Relaxed structures: P-3m1 MgBr2(0001) on Immm Na2PtO2(001)

10 cells of MgBr2(0001) on 9 of Na2PtO2(001), with [14-50] along [310]; the film is strained by +3.3% and −2.0% in the plane and +0.1% along its normal. The learned potential PET-MAD placed the film on the substrate, for up to three pairs of terminations. DFT then relaxed up to 6 Å on each side of the interface, with the rest of the substrate held and the rest of the film rigid, and the same atoms of each slab alone.

The interface (60 Br, 30 Mg, 72 Na, 72 O and 36 Pt atoms), relaxed in r2SCAN+rVV10:
270
Lattice="9.4078 4.5388 0 -9.4078 9.0776 0 0 0 50.4" pbc="T T F"
Na -0.001 0.01 7.533
Na -3.137 4.548 7.533
Na -0.001 4.548 7.533
Na 3.135 4.548 7.533
Na 6.271 4.548 7.533
Na -6.273 9.087 7.533
Na -3.137 9.087 7.533
Na -0.001 9.087 7.533
Na 3.135 9.087 7.533
O 0.005 2.278 7.703
O 3.141 2.278 7.703
O -6.267 6.817 7.703
O -3.131 6.817 7.703
O 0.005 6.817 7.703
O 3.141 6.817 7.703
O 6.277 6.817 7.703
O -3.131 11.356 7.703
O 0.005 11.356 7.703
Pt -1.564 2.269 9.003
Pt 1.572 2.269 9.003
Pt -4.7 6.808 9.003
Pt -1.564 6.808 9.003
Pt 1.572 6.808 9.003
Pt 4.708 6.808 9.003
Pt -4.7 11.346 9.003
Pt -1.564 11.346 9.003
Pt 1.572 11.346 9.003
O 0.005 2.271 10.335
O 3.141 2.271 10.335
O -6.267 6.81 10.335
O -3.131 6.81 10.335
O 0.005 6.81 10.335
O 3.141 6.81 10.335
O 6.277 6.81 10.335
O -3.131 11.349 10.335
O 0.005 11.349 10.335
Na -3.139 4.54 10.721
Na -0.003 4.54 10.721
Na 3.133 4.54 10.721
Na 6.269 4.54 10.721
Na 9.405 4.54 10.721
Na -6.275 9.079 10.721
Na -3.139 9.079 10.721
Na -0.003 9.079 10.721
Na 3.133 9.079 10.721
Na -1.562 2.269 12.069
Na 1.574 2.269 12.069
Na -4.698 6.808 12.069
Na -1.562 6.808 12.069
Na 1.574 6.808 12.069
Na 4.71 6.808 12.069
Na -4.698 11.346 12.069
Na -1.562 11.346 12.069
Na 1.574 11.346 12.069
O -4.704 4.539 12.423
O -1.568 4.539 12.423
O 1.568 4.539 12.423
O 4.704 4.539 12.423
O 7.84 4.539 12.423
O -7.84 9.078 12.423
O -4.704 9.078 12.423
O -1.568 9.078 12.423
O 1.568 9.078 12.423
Pt 0 0 13.748
Pt -3.136 4.539 13.748
Pt 0 4.539 13.748
Pt 3.136 4.539 13.748
Pt 6.272 4.539 13.748
Pt -6.272 9.078 13.748
Pt -3.136 9.078 13.748
Pt 0 9.078 13.748
Pt 3.136 9.078 13.748
O -4.704 4.539 15.072
O -1.568 4.539 15.072
O 1.568 4.539 15.072
O 4.704 4.539 15.072
O 7.84 4.539 15.072
O -7.84 9.078 15.072
O -4.704 9.078 15.072
O -1.568 9.078 15.072
O 1.568 9.078 15.072
Na -1.568 2.269 15.394
Na 1.568 2.269 15.394
Na 4.704 2.269 15.394
Na -4.704 6.808 15.394
Na -1.568 6.808 15.394
Na 1.568 6.808 15.394
Na 4.704 6.808 15.394
Na -1.568 11.347 15.394
Na 1.568 11.347 15.394
Na 0 0 16.778
Na -3.136 4.539 16.778
Na 0 4.539 16.778
Na 3.136 4.539 16.778
Na 6.272 4.539 16.778
Na -6.272 9.078 16.778
Na -3.136 9.078 16.778
Na 0 9.078 16.778
Na 3.136 9.078 16.778
O 0 2.269 17.099
O 3.136 2.269 17.099
O -6.272 6.808 17.099
O -3.136 6.808 17.099
O 0 6.808 17.099
O 3.136 6.808 17.099
O 6.272 6.808 17.099
O -3.136 11.347 17.099
O 0 11.347 17.099
Pt -1.568 2.269 18.424
Pt 1.568 2.269 18.424
Pt 4.704 2.269 18.424
Pt -4.704 6.808 18.424
Pt -1.568 6.808 18.424
Pt 1.568 6.808 18.424
Pt 4.704 6.808 18.424
Pt -1.568 11.347 18.424
Pt 1.568 11.347 18.424
O 0 2.265 19.742
O 3.136 2.271 19.742
O -6.272 6.814 19.739
O -3.136 6.812 19.738
O 0 6.805 19.738
O 3.137 6.804 19.739
O 6.272 6.805 19.741
O -3.136 11.353 19.742
O 0 11.352 19.741
Na -3.134 4.539 20.083
Na 0.004 4.534 20.096
Na 3.139 4.537 20.108
Na 6.271 4.541 20.115
Na 9.405 4.538 20.115
Na -6.278 9.081 20.106
Na -3.143 9.083 20.093
Na -0.004 9.078 20.081
Na 3.135 9.079 20.078
Na -4.704 6.816 21.44
Na -1.568 6.808 21.429
Na 1.568 6.803 21.438
Na -1.567 11.347 21.449
Na -1.569 2.27 21.451
Na 1.568 2.265 21.46
Na 4.704 2.276 21.46
Na 4.702 6.816 21.452
Na 1.57 11.342 21.45
O -4.702 4.55 21.788
O -1.568 4.54 21.807
O 1.567 4.533 21.824
O 4.706 4.549 21.843
O -7.846 9.071 21.84
O -4.706 9.087 21.821
O -1.573 9.076 21.803
O 1.564 9.07 21.786
O 7.837 4.538 21.851
Pt -3.143 4.546 23.13
Pt -0.008 4.529 23.149
Pt -3.132 9.09 23.146
Pt 0.002 9.073 23.125
Pt 3.134 9.081 23.114
Pt 3.128 4.539 23.166
Pt 6.268 4.547 23.184
Pt -6.268 9.084 23.163
Pt 0.001 13.611 23.182
O -1.586 4.536 24.447
O -4.717 4.556 24.426
O -1.554 9.081 24.444
O 1.575 9.068 24.423
O 1.552 4.523 24.464
O 7.84 4.539 24.494
O 4.687 4.554 24.483
Na -1.575 6.809 24.528
O -7.826 9.072 24.478
O -4.691 9.102 24.461
Na -1.588 2.271 24.618
Na -4.686 6.826 24.587
Na 1.533 6.799 24.576
Na 4.665 6.826 24.642
Na -1.559 11.346 24.608
Na 1.589 11.338 24.635
Na 1.558 2.263 24.66
Na 4.702 2.285 24.658
Br 3.153 2.283 27.453
Br -0.595 3.177 27.492
Br 5.997 5.034 27.488
Br 2.236 5.956 27.49
Br -1.556 6.824 27.524
Br -5.341 7.691 27.523
Br 1.267 9.559 27.545
Br -2.503 10.463 27.481
Br 0.318 13.152 27.511
Br 5.047 8.629 27.552
Mg 3.821 4.421 28.946
Mg 0.936 1.652 29.002
Mg 0.036 5.304 28.985
Mg 6.597 7.112 29.042
Mg 2.854 8.044 29.037
Mg -0.908 8.955 28.999
Mg -4.685 9.839 28.963
Mg -1.859 12.586 28.988
Mg -3.764 6.192 29.05
Mg 1.867 11.651 29.054
Br 1.621 3.791 30.444
Br 5.342 2.881 30.458
Br -2.136 4.699 30.504
Br 8.185 5.606 30.517
Br 4.41 6.497 30.518
Br 0.646 7.413 30.495
Br -3.114 8.341 30.476
Br -6.862 9.253 30.483
Br 3.471 10.148 30.545
Br -0.325 11.055 30.522
Br 3.247 2.272 33.721
Br -0.516 3.18 33.721
Br 6.07 4.996 33.721
Br 2.307 5.903 33.721
Br -1.457 6.811 33.721
Br -5.22 7.719 33.721
Br 5.129 8.627 33.721
Br 1.366 9.534 33.721
Br -2.397 10.442 33.721
Br 0.425 13.165 33.721
Mg 1.055 1.666 35.212
Mg 3.877 4.389 35.212
Mg 0.114 5.297 35.212
Mg -3.649 6.205 35.212
Mg 6.7 7.113 35.212
Mg 2.937 8.021 35.212
Mg -0.827 8.928 35.212
Mg -4.59 9.836 35.212
Mg 1.996 11.652 35.212
Mg -1.767 12.559 35.212
Br 5.446 2.874 36.704
Br 1.683 3.782 36.704
Br -2.08 4.69 36.704
Br 8.268 5.597 36.704
Br 4.505 6.505 36.704
Br 0.742 7.413 36.704
Br -3.021 8.321 36.704
Br -6.784 9.228 36.704
Br 3.565 10.136 36.704
Br -0.199 11.044 36.704
Br 3.329 2.271 39.935
Br -0.434 3.179 39.935
Br -4.198 4.086 39.935
Br 6.151 4.994 39.935
Br 2.388 5.902 39.935
Br -1.375 6.81 39.935
Br -5.138 7.717 39.935
Br -8.901 8.625 39.935
Br 1.447 9.533 39.935
Br -2.316 10.441 39.935
Mg 1.139 1.665 41.422
Mg -2.624 2.573 41.422
Mg 3.962 4.389 41.422
Mg 0.198 5.296 41.422
Mg -3.565 6.204 41.422
Mg -7.328 7.112 41.422
Mg 3.021 8.02 41.422
Mg -0.742 8.928 41.422
Mg -4.505 9.835 41.422
Mg -1.683 12.559 41.422
Br -1.049 1.056 42.917
Br 5.537 2.871 42.917
Br 1.774 3.779 42.917
Br -1.99 4.687 42.917
Br -5.753 5.594 42.917
Br 4.596 6.502 42.917
Br 0.833 7.41 42.917
Br -2.93 8.318 42.917
Br -6.694 9.225 42.917
Br -0.108 11.041 42.917

The strained slab of P-3m1 MgBr2(0001) alone (60 Br and 30 Mg atoms), relaxed in r2SCAN+rVV10:
90
Lattice="9.4078 4.5388 0 -9.4078 9.0776 0 0 0 28.8" pbc="T T F"
Br 3.099 2.259 6.685
Br -0.663 3.169 6.687
Br 5.922 4.983 6.688
Br 2.161 5.891 6.687
Br -1.603 6.798 6.686
Br -5.367 7.707 6.686
Br 4.981 8.615 6.686
Br 1.219 9.521 6.687
Br -2.546 10.43 6.685
Br 0.28 13.153 6.687
Mg 0.907 1.654 8.184
Mg 3.73 4.375 8.183
Mg -0.032 5.285 8.184
Mg -3.796 6.193 8.184
Mg 6.552 7.101 8.184
Mg 2.789 8.008 8.184
Mg -0.975 8.917 8.184
Mg -4.738 9.824 8.183
Mg 1.849 11.638 8.184
Mg -1.914 12.546 8.183
Br 5.308 2.86 9.672
Br 1.545 3.769 9.674
Br -2.219 4.677 9.672
Br 8.129 5.584 9.671
Br 4.365 6.49 9.671
Br 0.603 7.402 9.673
Br -3.161 8.31 9.673
Br -6.924 9.216 9.672
Br 3.426 10.123 9.673
Br -0.337 11.03 9.674
Br 3.202 2.273 12.918
Br -0.561 3.181 12.918
Br 6.024 4.997 12.918
Br 2.261 5.904 12.918
Br -1.502 6.812 12.918
Br -5.265 7.72 12.918
Br 5.084 8.628 12.918
Br 1.321 9.536 12.918
Br -2.443 10.443 12.918
Br 0.38 13.167 12.918
Mg 1.01 1.667 14.41
Mg 3.832 4.391 14.41
Mg 0.069 5.298 14.41
Mg -3.694 6.206 14.41
Mg 6.654 7.114 14.41
Mg 2.891 8.022 14.41
Mg -0.872 8.929 14.41
Mg -4.635 9.837 14.41
Mg 1.951 11.653 14.41
Mg -1.813 12.56 14.41
Br 5.401 2.875 15.902
Br 1.638 3.783 15.902
Br -2.125 4.691 15.902
Br 8.223 5.598 15.902
Br 4.46 6.506 15.902
Br 0.697 7.414 15.902
Br -3.066 8.322 15.902
Br -6.829 9.229 15.902
Br 3.519 10.137 15.902
Br -0.244 11.045 15.902
Br 3.284 2.272 19.133
Br -0.48 3.18 19.133
Br 6.106 4.995 19.133
Br 2.343 5.903 19.133
Br -1.42 6.811 19.133
Br -5.184 7.718 19.133
Br 5.165 8.626 19.133
Br 1.402 9.534 19.133
Br -2.361 10.442 19.133
Br 0.461 13.165 19.133
Mg 1.094 1.667 20.62
Mg -2.669 2.574 20.62
Mg 3.916 4.39 20.62
Mg 0.153 5.298 20.62
Mg -3.61 6.205 20.62
Mg -7.373 7.113 20.62
Mg 2.976 8.021 20.62
Mg -0.787 8.929 20.62
Mg -4.551 9.836 20.62
Mg -1.728 12.56 20.62
Br -1.094 1.057 22.115
Br 5.491 2.872 22.115
Br 1.728 3.78 22.115
Br -2.035 4.688 22.115
Br -5.798 5.595 22.115
Br 4.551 6.503 22.115
Br 0.787 7.411 22.115
Br -2.976 8.319 22.115
Br -6.739 9.226 22.115
Br -0.153 11.042 22.115
